Relaxed structures from a DFT study of a Si vacancy near the interface of SiO2 on the polar faces of 4H-SiC

They can include metastable forms and reference structures, such as a clean host or a free molecule. Learned potentials proposed many of the starting structures, and made any amorphous part.

A periodic cell (C91H8O63Si119, charge +2), relaxed in r2SCAN:
281
Lattice="11.0972 0 0 -0.4268 11.089 0 -0.8096 0.6209 25.9901" pbc="T T T"
C 4.058 4.626 0.459
C 4.928 1.623 0.635
C 3.168 7.626 0.581
C 7.95 1.045 0.736
C 1.876 2.381 0.74
C 0.972 5.301 0.718
C 6.167 6.863 0.658
C 8.275 9.029 0.684
C 2.314 10.56 0.736
C 10.844 0.115 0.75
C 10.004 3.057 0.789
C 7.018 3.898 0.796
C 9.191 6.069 0.803
C 0.181 8.291 0.78
C 5.298 9.796 0.796
Si 2.775 5.857 1.08
Si 3.619 2.882 1.199
Si 5.713 5.149 1.218
Si 6.581 2.175 1.342
Si 7.866 7.326 1.321
Si 4.869 8.05 1.263
Si 1.89 8.823 1.306
Si 7.031 10.315 1.255
Si 4.024 11.03 1.345
Si 1.452 0.659 1.358
Si 0.603 3.581 1.368
Si 8.733 4.327 1.382
Si -0.215 6.591 1.418
Si 9.982 9.503 1.355
Si 9.628 1.366 1.485
C 3.613 2.872 3.139
C 2.985 5.905 3.136
C 1.465 0.667 3.244
C 6.566 2.19 3.234
C 5.547 5.279 3.195
C 7.9 7.322 3.212
C 4.819 7.814 3.218
C 1.9 8.807 3.204
C 10 9.522 3.243
C 7.001 10.286 3.185
C 4.039 10.979 3.232
C 9.591 1.394 3.325
C 0.643 3.643 3.253
C 8.694 4.382 3.258
C 4.451 6.332 3.312
C -0.16 6.567 3.276
Si 3.182 1.145 3.845
Si 5.256 3.431 3.823
Si 2.399 4.138 3.804
Si 7.387 5.643 3.836
Si 1.572 7.084 3.834
Si 6.579 8.507 3.816
Si 3.595 9.23 3.843
Si 6.156 0.432 3.852
Si 0.217 1.906 3.91
Si 8.284 2.645 3.882
Si 10.442 4.858 3.881
Si 9.616 7.805 3.875
Si 0.614 10.03 3.867
Si 8.716 10.741 3.889
C 6.164 0.426 5.744
C 3.189 1.161 5.749
C 5.289 3.423 5.729
C 2.378 4.148 5.721
C 7.394 5.619 5.731
C 1.551 7.067 5.735
C 6.568 8.533 5.721
C 3.618 9.255 5.744
C 0.209 1.905 5.784
C 8.291 2.638 5.76
C 10.435 4.856 5.758
C 9.6 7.802 5.758
C 0.627 10.025 5.764
C 8.718 10.747 5.769
Si 1.481 0.667 6.406
Si 9.579 1.397 6.384
Si 6.588 2.149 6.38
Si 3.611 2.882 6.397
Si 0.636 3.638 6.382
Si 8.717 4.36 6.373
Si 5.735 5.102 6.429
Si 2.758 5.835 6.449
Si -0.204 6.571 6.376
Si 7.876 7.329 6.371
Si 4.897 8.096 6.446
Si 1.908 8.8 6.401
Si 10.014 9.532 6.401
Si 7.009 10.285 6.397
Si 4.046 11.021 6.394
C 8.727 4.366 8.241
C -0.202 6.585 8.243
C 7.865 7.336 8.237
C 1.48 0.672 8.288
C 9.577 1.395 8.25
C 6.577 2.134 8.254
C 3.614 2.887 8.286
C 0.649 3.634 8.253
C 5.72 5.121 8.272
C 2.773 5.845 8.305
C 4.888 8.057 8.294
C 1.912 8.797 8.281
C 10.014 9.537 8.278
C 7.012 10.279 8.28
C 4.036 11.016 8.282
Si 9.168 6.118 8.838
Si 7.877 0.922 8.922
Si 1.908 2.4 8.937
Si 10.04 3.109 8.856
Si 7.002 3.853 8.856
Si 1.045 5.345 8.931
Si 6.179 6.836 8.927
Si 0.198 8.306 8.915
Si 8.302 9.051 8.916
Si 5.314 9.798 8.944
Si 2.33 10.527 8.929
Si -0.664 11.269 8.917
Si 4.883 1.651 8.952
Si 4.033 4.598 8.957
Si 3.183 7.574 8.954
C 10.052 3.099 10.711
C 6.986 3.852 10.696
C 9.165 6.123 10.68
C 7.878 0.925 10.826
C 1.908 2.412 10.834
C 4.039 4.61 10.843
C 1.054 5.346 10.828
C 6.17 6.833 10.804
C 3.194 7.571 10.84
C 0.195 8.299 10.797
C 8.297 9.048 10.802
C 5.311 9.786 10.835
C 2.327 10.526 10.808
C -0.668 11.278 10.802
C 4.88 1.651 10.871
Si 8.736 4.359 11.121
Si 1.471 0.677 11.425
Si 5.774 5.094 11.418
Si -0.256 6.566 11.419
Si 7.888 7.303 11.414
Si 1.895 8.804 11.443
Si 10.015 9.547 11.414
Si 9.587 1.429 11.469
Si 6.606 2.164 11.47
Si 3.6 2.899 11.523
Si 0.603 3.623 11.474
Si 2.765 5.846 11.483
Si 4.904 8.064 11.493
Si 7.024 10.283 11.459
Si 4.02 11 11.498
C 8.739 4.341 12.841
C 1.477 0.679 13.275
C 5.817 5.081 13.288
C -0.285 6.536 13.313
C 7.903 7.273 13.301
C 1.877 8.799 13.308
C 10.017 9.562 13.277
C 7.021 10.282 13.34
C 9.585 1.455 13.438
C 6.619 2.177 13.394
C 0.564 3.627 13.417
C 2.783 5.861 13.378
C 4.92 8.056 13.422
C 4.019 10.981 13.41
C 3.583 2.921 13.473
Si 7.638 5.44 13.823
Si 8.356 2.881 13.902
Si 10.196 4.795 13.872
Si 4.555 6.3 13.95
Si 1.42 7.076 13.921
Si 9.597 7.82 13.872
Si 0.617 10.049 13.906
Si 8.73 10.78 13.95
Si 6.167 0.428 13.982
Si 3.163 1.147 13.98
Si 0.227 1.875 14.01
Si 5.348 3.412 13.985
Si 6.664 8.53 13.987
Si 2.245 4.195 14.062
Si 3.555 9.217 14.055
C 8.72 4.408 15.166
H 1.253 7.151 15.366
O 9.541 7.955 15.498
O 0.669 10.218 15.547
O 6.046 0.431 15.592
O 2.959 1.028 15.607
O 5.509 3.622 15.611
O 4.793 6.161 15.573
O 6.992 8.57 15.614
O 8.735 10.526 15.578
O 0.432 1.665 15.665
O 1.984 4.477 15.671
O 3.322 8.935 15.664
Si 1.532 0.55 16.243
Si 8.489 9.017 16.157
H 8.701 4.448 16.252
Si 5.18 4.909 16.547
H 10.403 1.757 17.12
Si 2.388 5.125 17.115
O 2.433 6.741 17.103
Si 3.074 8.236 17.129
Si 6.22 0.737 17.159
O 7.447 1.776 17.309
O 3.869 4.559 17.422
O 6.271 5.275 17.672
O 8.757 8.965 17.722
O 4.885 1.438 17.765
O 4.539 8.165 17.792
O 1.226 11.509 17.839
O 6.085 10.39 17.864
O 10.008 1.518 17.97
O 2.084 9.103 18.071
O 1.483 4.561 18.33
Si 8.597 2.151 18.384
O 8.719 3.773 18.506
Si 5.579 9.054 18.639
O 8.951 6.478 18.696
Si 8.389 7.98 18.948
Si 1.473 10.322 18.946
O 6.777 8.053 19.051
Si 4.555 2.205 19.161
O 2.989 2.583 19.282
Si 5.882 5.032 19.271
O 5.485 3.476 19.426
Si 8.701 5.072 19.477
Si 1.873 3.678 19.648
O 0.052 10.017 19.64
H 4.832 5.928 19.745
O 8.137 1.46 19.778
O 4.85 9.547 19.98
O 7.233 5.223 20.145
O 0.523 2.973 20.206
O 2.495 10.656 20.181
O 4.96 1.157 20.317
O 9.043 8.577 20.288
O 9.804 4.861 20.635
Si 4.05 10.751 20.67
Si 10.081 9.698 20.805
O 2.427 4.638 20.868
Si 8.658 1.166 21.27
Si -0.526 3.592 21.287
O 9.242 10.988 21.308
O 9.509 2.473 21.739
O 1.054 6.703 21.731
Si 1.637 5.244 22.145
O -0.23 9.045 22.07
O 7.348 0.917 22.22
O 4.512 10.639 22.228
O 0.396 4.225 22.494
Si 0.195 7.648 22.72
Si 5.615 11.502 23.051
O 9.975 6.804 23.193
O 2.529 5.506 23.483
O 5.215 1.544 23.832
O 1.147 7.921 24.02
O 8.822 4.48 24.114
O 4.145 3.696 24.217
O 3.947 8.195 24.243
O 9.757 2.049 24.322
O 5.088 5.992 24.284
O 6.703 8.24 24.255
O 2.396 10.137 24.314
O 8.708 10.385 24.322
O 6.144 10.644 24.316
O -0.007 11.247 24.321
O 2.608 1.608 24.362
Si 3.686 5.17 24.549
Si 9.607 5.887 24.455
Si 4.077 2.197 24.728
Si 2.444 8.576 24.708
Si 5.336 7.519 24.765
Si 7.319 9.675 24.811
Si 1.494 11.333 24.875
Si 9.626 11.637 24.867
Si 8.786 3.135 25.04
O 7.427 2.159 25.332
O -0.073 5.661 25.279
O 8.588 6.79 25.355
H 0.977 3.013 25.635
H 6.22 4.522 25.688
H -0.654 8.864 25.675
H 4.454 10.395 25.69

A periodic cell (C91H8O63Si119, charge +2), relaxed in r2SCAN:
281
Lattice="11.0972 0 0 -0.4268 11.089 0 -0.8096 0.6209 25.9901" pbc="T T T"
C 4.038 4.627 0.496
C 3.151 7.601 0.631
C 7.91 1.045 0.749
C 4.903 1.614 0.659
C 1.855 2.374 0.748
C 0.905 5.278 0.661
C 6.145 6.862 0.694
C 8.254 9.03 0.703
C 10.823 0.113 0.757
C 9.956 3.05 0.775
Si 2.692 5.83 0.846
C 9.15 6.06 0.8
C 0.16 8.284 0.79
C 2.294 10.542 0.755
C 6.953 3.917 0.86
C 5.265 9.756 0.855
Si 3.595 2.882 1.221
Si 7.843 7.327 1.343
Si 1.868 8.805 1.331
Si 7.003 10.312 1.275
Si 1.433 0.648 1.369
Si 6.549 2.179 1.376
Si 0.557 3.558 1.354
Si 8.691 4.321 1.391
Si 5.675 5.193 1.355
Si -0.259 6.581 1.401
Si 4.866 8.006 1.391
Si 9.962 9.502 1.367
Si 4.005 11.017 1.374
Si 9.596 1.36 1.486
C 3.596 2.953 3.147
C 0.575 3.605 3.235
C 7.881 7.328 3.23
C 1.926 8.738 3.216
C 7.007 10.312 3.197
C 1.463 0.656 3.251
C 9.574 1.388 3.322
C 6.544 2.194 3.258
C 8.688 4.362 3.262
C 5.571 5.312 3.313
C -0.237 6.548 3.26
C 4.866 7.842 3.33
C 10.001 9.519 3.25
C 4.023 10.997 3.253
Si 2.269 4.121 3.825
Si 6.148 0.442 3.88
Si 3.17 1.17 3.867
Si 0.189 1.879 3.918
Si 8.27 2.634 3.902
Si 5.265 3.451 3.891
Si 10.408 4.837 3.889
Si 7.455 5.634 3.893
Si 1.455 7.029 3.859
Si 9.591 7.811 3.888
Si 6.63 8.572 3.872
Si 3.609 9.243 3.909
Si 0.62 10.008 3.883
Si 8.72 10.75 3.905
C 4.871 6.475 4.019
C 4.578 6.385 5.509
C 2.359 4.141 5.708
C 1.519 7.07 5.728
C 6.622 8.583 5.744
C 6.175 0.421 5.761
C 3.189 1.182 5.756
C 0.21 1.904 5.784
C 8.3 2.635 5.773
C 5.315 3.385 5.761
C 10.451 4.85 5.758
C 7.47 5.604 5.755
C 9.605 7.808 5.762
C 3.614 9.31 5.774
C 0.635 10.028 5.767
C 8.739 10.761 5.778
Si 2.803 5.855 6.324
Si 1.488 0.673 6.411
Si 9.588 1.402 6.397
Si 6.595 2.137 6.396
Si 3.623 2.894 6.4
Si 0.641 3.634 6.385
Si 8.744 4.357 6.388
Si 5.765 5.102 6.356
Si -0.207 6.571 6.379
Si 7.889 7.336 6.388
Si 4.913 8.102 6.366
Si 1.918 8.807 6.403
Si 10.023 9.537 6.409
Si 7.034 10.297 6.414
Si 4.045 11.039 6.407
C 0.664 3.637 8.249
C 8.749 4.365 8.249
C 5.738 5.13 8.225
C 2.81 5.858 8.223
C -0.19 6.588 8.24
C 7.884 7.342 8.245
C 4.906 8.063 8.246
C 1.491 0.676 8.289
C 9.592 1.4 8.259
C 6.594 2.135 8.264
C 3.624 2.894 8.283
C 1.921 8.8 8.276
C 10.027 9.542 8.282
C 7.031 10.29 8.291
C 4.046 11.029 8.288
Si 7.009 3.866 8.844
Si 9.183 6.12 8.841
Si 7.89 0.928 8.934
Si 1.924 2.406 8.935
Si 10.057 3.114 8.863
Si 4.055 4.615 8.919
Si 1.083 5.356 8.898
Si 6.185 6.841 8.899
Si 3.21 7.576 8.916
Si 0.213 8.309 8.914
Si 8.315 9.057 8.921
Si 5.325 9.794 8.929
Si 2.344 10.53 8.927
Si -0.65 11.274 8.922
Si 4.896 1.659 8.954
C 10.069 3.104 10.715
C 6.999 3.86 10.687
C 9.182 6.127 10.68
C 7.894 0.932 10.833
C 1.923 2.416 10.83
C 4.055 4.618 10.817
C 1.078 5.353 10.805
C 6.183 6.838 10.785
C 3.211 7.574 10.814
C 0.209 8.303 10.793
C 8.312 9.054 10.805
C 5.324 9.789 10.825
C 2.341 10.53 10.805
C -0.653 11.282 10.804
C 4.894 1.658 10.87
Si 8.749 4.362 11.117
Si 1.487 0.682 11.424
Si 5.787 5.102 11.403
Si -0.236 6.568 11.408
Si 7.9 7.307 11.405
Si 1.913 8.805 11.431
Si 10.03 9.551 11.414
Si 9.603 1.434 11.472
Si 6.62 2.173 11.466
Si 3.616 2.909 11.512
Si 0.623 3.631 11.466
Si 2.784 5.852 11.464
Si 4.918 8.066 11.477
Si 7.036 10.287 11.457
Si 4.035 11.004 11.492
C 8.752 4.343 12.837
C 1.492 0.684 13.274
C 5.83 5.086 13.278
C -0.268 6.538 13.303
C 7.916 7.276 13.294
C 1.894 8.801 13.299
C 10.033 9.564 13.277
C 7.035 10.285 13.34
C 9.6 1.458 13.441
C 6.634 2.182 13.392
C 0.581 3.633 13.412
C 2.799 5.864 13.364
C 4.934 8.059 13.413
C 4.033 10.985 13.406
C 3.597 2.927 13.466
Si 7.651 5.444 13.815
Si 8.37 2.885 13.9
Si 10.21 4.798 13.865
Si 4.569 6.303 13.939
Si 1.437 7.078 13.909
Si 9.613 7.82 13.863
Si 0.635 10.051 13.901
Si 8.745 10.782 13.949
Si 6.181 0.433 13.979
Si 3.178 1.153 13.976
Si 0.242 1.88 14.008
Si 5.362 3.418 13.977
Si 6.678 8.532 13.981
Si 3.571 9.219 14.048
Si 2.261 4.201 14.055
C 8.735 4.413 15.163
H 1.276 7.151 15.355
O 9.555 7.952 15.492
O 0.689 10.22 15.544
O 6.055 0.44 15.591
O 2.974 1.036 15.605
O 5.523 3.626 15.606
O 4.803 6.163 15.566
O 7.006 8.567 15.61
O 8.749 10.524 15.578
O 0.445 1.668 15.666
O 2.002 4.484 15.667
O 3.339 8.938 15.66
Si 1.548 0.553 16.238
H 8.716 4.455 16.249
Si 8.504 9.012 16.152
Si 5.194 4.912 16.539
H 10.407 1.743 17.131
Si 2.405 5.128 17.112
O 2.448 6.744 17.105
Si 3.088 8.24 17.124
Si 6.227 0.737 17.158
O 7.448 1.782 17.318
O 3.886 4.561 17.42
O 6.284 5.278 17.668
O 8.775 8.957 17.718
O 4.89 1.426 17.78
O 4.55 8.17 17.795
O 1.235 11.509 17.838
O 6.104 10.389 17.858
O 10.01 1.504 17.98
O 2.094 9.103 18.069
O 1.506 4.57 18.338
Si 8.601 2.142 18.393
O 8.731 3.763 18.526
Si 5.597 9.056 18.635
O 8.965 6.471 18.7
Si 8.406 7.976 18.945
Si 1.486 10.323 18.944
O 6.795 8.055 19.051
Si 4.568 2.204 19.17
O 3.004 2.592 19.3
Si 5.891 5.032 19.264
O 5.502 3.474 19.424
Si 8.708 5.069 19.485
Si 1.885 3.687 19.657
H 4.837 5.923 19.74
O 0.072 10.021 19.66
O 8.137 1.444 19.786
O 4.876 9.556 19.98
O 7.237 5.228 20.146
O 0.532 2.981 20.207
O 2.514 10.655 20.176
O 4.97 1.163 20.336
O 9.068 8.567 20.287
O 9.804 4.859 20.653
Si 4.066 10.751 20.671
Si 10.093 9.692 20.814
O 2.426 4.643 20.891
Si 8.658 1.154 21.277
Si -0.524 3.584 21.289
O 9.241 10.973 21.321
O 9.517 2.459 21.738
O 1.046 6.695 21.78
O -0.226 9.039 22.093
O 7.351 0.91 22.237
Si 1.629 5.231 22.171
O 4.517 10.624 22.233
O 0.391 4.209 22.509
Si 0.167 7.637 22.751
Si 5.608 11.501 23.059
O 9.925 6.807 23.189
O 2.517 5.488 23.522
O 5.185 1.541 23.822
O 8.73 4.464 24.088
O 1.108 7.892 24.08
O 9.693 2.037 24.327
O 4.146 3.689 24.258
O 5.089 5.992 24.307
O 3.915 8.172 24.273
O 6.664 8.251 24.282
O 2.361 10.119 24.333
O 8.69 10.373 24.338
O 6.125 10.661 24.343
O -0.028 11.263 24.332
O 2.596 1.597 24.384
Si 9.516 5.868 24.425
Si 3.7 5.166 24.563
Si 2.421 8.566 24.731
Si 4.068 2.182 24.751
Si 5.313 7.518 24.808
Si 7.293 9.681 24.834
Si 1.47 11.328 24.896
Si 9.598 11.636 24.876
Si 8.718 3.127 25.032
O -0.173 5.584 25.242
O 7.355 2.171 25.343
O 8.524 6.775 25.347
H 0.97 2.997 25.642
H -0.667 8.872 25.684
H 6.128 4.571 25.754
H 4.415 10.321 25.751

A periodic cell (C91H8O63Si119), relaxed in r2SCAN:
281
Lattice="11.0972 0 0 -0.4268 11.089 0 -0.8096 0.6209 25.9901" pbc="T T T"
C 4.047 4.608 0.475
C 4.924 1.614 0.637
C 3.162 7.604 0.626
C 7.949 1.022 0.73
C 1.875 2.365 0.749
C 7.024 3.868 0.746
C 0.944 5.276 0.673
C 6.146 6.844 0.701
C 8.268 9.012 0.701
C 10.841 0.1 0.757
C 9.997 3.036 0.772
C 9.172 6.054 0.804
C 0.18 8.279 0.798
C 5.293 9.787 0.798
C 2.311 10.544 0.753
Si 2.738 5.823 1.138
Si 3.615 2.879 1.221
Si 6.585 2.16 1.338
Si 5.707 5.113 1.277
Si 1.895 8.802 1.343
Si 7.025 10.301 1.276
Si 1.451 0.646 1.373
Si 0.592 3.565 1.367
Si 8.721 4.306 1.378
Si -0.227 6.57 1.415
Si 7.842 7.308 1.352
Si 4.859 8.032 1.366
Si 9.978 9.487 1.372
Si 4.025 11.023 1.362
Si 9.622 1.352 1.487
C 2.592 5.752 3.002
C 5.805 4.983 3.119
C 6.591 2.134 3.226
C 3.609 2.871 3.15
C 0.601 3.589 3.247
C 7.88 7.316 3.234
C 4.922 8.214 3.223
C 1.912 8.798 3.231
C 7.042 10.312 3.193
C 4.029 11.034 3.242
C 1.461 0.654 3.255
C 9.595 1.381 3.323
C 8.723 4.351 3.252
C -0.211 6.559 3.27
C 10.001 9.513 3.255
Si 5.283 3.377 3.839
Si 2.349 4.115 3.799
Si 1.543 7.06 3.835
Si 6.167 0.416 3.862
Si 3.174 1.169 3.854
Si 0.204 1.883 3.912
Si 8.29 2.629 3.882
Si 10.446 4.839 3.879
Si 7.407 5.607 3.855
Si 9.589 7.798 3.883
Si 6.603 8.564 3.866
Si 3.599 9.297 3.894
Si 0.62 10.014 3.877
Si 8.731 10.748 3.897
C 5.314 3.385 5.738
C 2.352 4.135 5.715
C 7.454 5.603 5.742
C 1.503 7.08 5.733
C 6.174 0.422 5.756
C 3.184 1.182 5.758
C 0.206 1.902 5.788
C 8.3 2.636 5.765
C 10.45 4.853 5.76
C 9.594 7.81 5.766
C 6.613 8.586 5.754
C 3.609 9.326 5.778
C 0.627 10.032 5.773
C 8.734 10.763 5.779
C 4.486 6.392 5.917
Si 5.749 5.116 6.338
Si 1.485 0.673 6.402
Si 9.585 1.404 6.385
Si 6.589 2.145 6.375
Si 3.615 2.904 6.381
Si 0.649 3.636 6.371
Si 8.736 4.366 6.366
Si 2.767 5.855 6.357
Si -0.206 6.581 6.363
Si 7.874 7.334 6.368
Si 4.904 8.108 6.374
Si 1.914 8.803 6.393
Si 10.017 9.536 6.399
Si 7.028 10.294 6.404
Si 4.039 11.043 6.398
C 8.739 4.368 8.246
C 5.734 5.122 8.247
C -0.205 6.591 8.243
C 7.871 7.343 8.243
C 1.484 0.68 8.293
C 9.584 1.403 8.259
C 6.588 2.138 8.261
C 3.618 2.899 8.283
C 0.652 3.638 8.254
C 2.766 5.854 8.28
C 4.898 8.093 8.287
C 1.912 8.806 8.282
C 10.017 9.544 8.284
C 7.023 10.297 8.295
C 4.04 11.039 8.294
Si 7.003 3.867 8.839
Si 9.17 6.124 8.83
Si 7.882 0.932 8.922
Si 4.888 1.668 8.943
Si 1.915 2.412 8.925
Si 10.047 3.118 8.851
Si 4.039 4.621 8.916
Si 1.057 5.356 8.91
Si 6.17 6.847 8.891
Si 3.198 7.58 8.918
Si 0.204 8.31 8.905
Si 8.303 9.058 8.91
Si 5.318 9.809 8.936
Si 2.337 10.534 8.92
Si -0.658 11.277 8.912
C 10.057 3.107 10.715
C 6.99 3.861 10.693
C 9.168 6.131 10.68
C 7.884 0.936 10.833
C 1.913 2.421 10.833
C 4.043 4.622 10.827
C 1.057 5.354 10.823
C 6.172 6.842 10.792
C 3.198 7.58 10.827
C 0.198 8.306 10.797
C 8.301 9.057 10.806
C 5.316 9.801 10.839
C 2.332 10.536 10.81
C -0.663 11.286 10.805
C 4.885 1.665 10.873
Si 8.739 4.367 11.111
Si 1.477 0.687 11.418
Si 5.776 5.105 11.397
Si -0.252 6.573 11.405
Si 7.887 7.311 11.398
Si 1.901 8.811 11.427
Si 10.019 9.554 11.407
Si 9.593 1.438 11.461
Si 6.61 2.176 11.46
Si 3.605 2.914 11.506
Si 0.609 3.633 11.462
Si 2.769 5.856 11.461
Si 4.907 8.073 11.472
Si 7.027 10.293 11.453
Si 4.025 11.012 11.489
C 8.741 4.349 12.836
C 1.48 0.689 13.276
C 5.818 5.091 13.28
C -0.281 6.544 13.309
C 7.905 7.282 13.296
C 1.882 8.807 13.303
C 10.021 9.57 13.278
C 7.026 10.291 13.342
C 9.589 1.464 13.442
C 6.623 2.187 13.394
C 0.569 3.636 13.418
C 2.787 5.87 13.369
C 4.923 8.065 13.417
C 4.022 10.992 13.411
C 3.586 2.932 13.47
Si 7.639 5.449 13.811
Si 8.359 2.89 13.895
Si 10.199 4.804 13.863
Si 4.557 6.309 13.935
Si 1.424 7.084 13.908
Si 9.6 7.826 13.862
Si 0.622 10.056 13.898
Si 8.734 10.789 13.945
Si 6.171 0.438 13.976
Si 3.167 1.158 13.975
Si 0.23 1.885 14.005
Si 5.351 3.423 13.974
Si 6.666 8.537 13.977
Si 3.559 9.226 14.044
Si 2.25 4.206 14.052
C 8.723 4.418 15.161
H 1.263 7.157 15.355
O 9.543 7.958 15.494
O 0.675 10.223 15.546
O 6.052 0.44 15.591
O 2.961 1.04 15.608
O 5.511 3.632 15.607
O 4.791 6.171 15.567
O 6.992 8.574 15.611
O 8.739 10.531 15.579
O 0.433 1.671 15.668
O 1.995 4.488 15.669
O 3.329 8.949 15.662
Si 8.491 9.019 16.147
Si 1.535 0.556 16.236
H 8.704 4.459 16.247
Si 5.185 4.92 16.535
H 10.395 1.752 17.106
Si 2.397 5.136 17.108
O 2.44 6.753 17.107
Si 3.08 8.248 17.121
Si 6.218 0.748 17.154
O 7.441 1.789 17.319
O 3.878 4.573 17.422
O 6.274 5.287 17.665
O 8.758 8.965 17.715
O 4.88 1.448 17.761
O 4.544 8.177 17.791
O 1.224 11.511 17.837
O 6.085 10.405 17.867
O 10.006 1.522 17.962
O 2.092 9.111 18.073
O 1.494 4.579 18.33
Si 8.598 2.151 18.39
O 8.72 3.773 18.521
Si 5.58 9.067 18.639
O 8.949 6.481 18.699
Si 8.392 7.987 18.946
Si 1.476 10.328 18.948
O 6.78 8.066 19.052
Si 4.553 2.214 19.157
O 2.991 2.602 19.285
Si 5.882 5.04 19.261
O 5.49 3.483 19.417
Si 8.701 5.077 19.486
Si 1.875 3.701 19.655
H 4.83 5.933 19.736
O 0.062 10.015 19.653
O 8.144 1.448 19.778
O 4.849 9.558 19.979
O 7.228 5.232 20.142
O 0.521 2.99 20.195
O 2.501 10.67 20.177
O 4.963 1.166 20.309
O 9.05 8.581 20.283
O 9.801 4.868 20.644
Si 4.054 10.763 20.678
Si 10.09 9.691 20.822
O 2.423 4.655 20.876
Si 8.659 1.161 21.279
Si -0.523 3.597 21.292
O 9.248 10.985 21.309
O 9.512 2.473 21.724
O 1.035 6.698 21.756
O -0.232 9.03 22.083
O 7.346 0.918 22.215
Si 1.639 5.248 22.173
O 4.516 10.653 22.228
O 0.402 4.213 22.495
Si 0.177 7.634 22.762
Si 5.617 11.509 23.071
O 9.936 6.798 23.187
O 2.527 5.51 23.5
O 5.215 1.559 23.828
O 8.794 4.446 24.083
O 1.123 7.9 24.059
O 4.098 3.683 24.201
O 9.758 2.023 24.309
O 5.075 5.977 24.305
O 3.923 8.165 24.266
O 6.665 8.235 24.282
O 2.375 10.099 24.33
O 8.697 10.365 24.331
O 6.148 10.639 24.313
O -0.01 11.226 24.331
O 2.613 1.566 24.359
Si 9.555 5.864 24.445
Si 3.674 5.159 24.592
Si 4.066 2.19 24.742
Si 5.308 7.5 24.821
Si 2.43 8.545 24.769
Si 7.306 9.658 24.838
Si 1.491 11.304 24.901
Si 9.622 11.617 24.883
Si 8.782 3.108 25.035
O -0.13 5.627 25.247
O 7.44 2.11 25.32
O 8.531 6.754 25.346
H 0.984 2.995 25.644
H 6.25 4.474 25.642
H -0.643 8.862 25.692
H 4.447 10.388 25.694
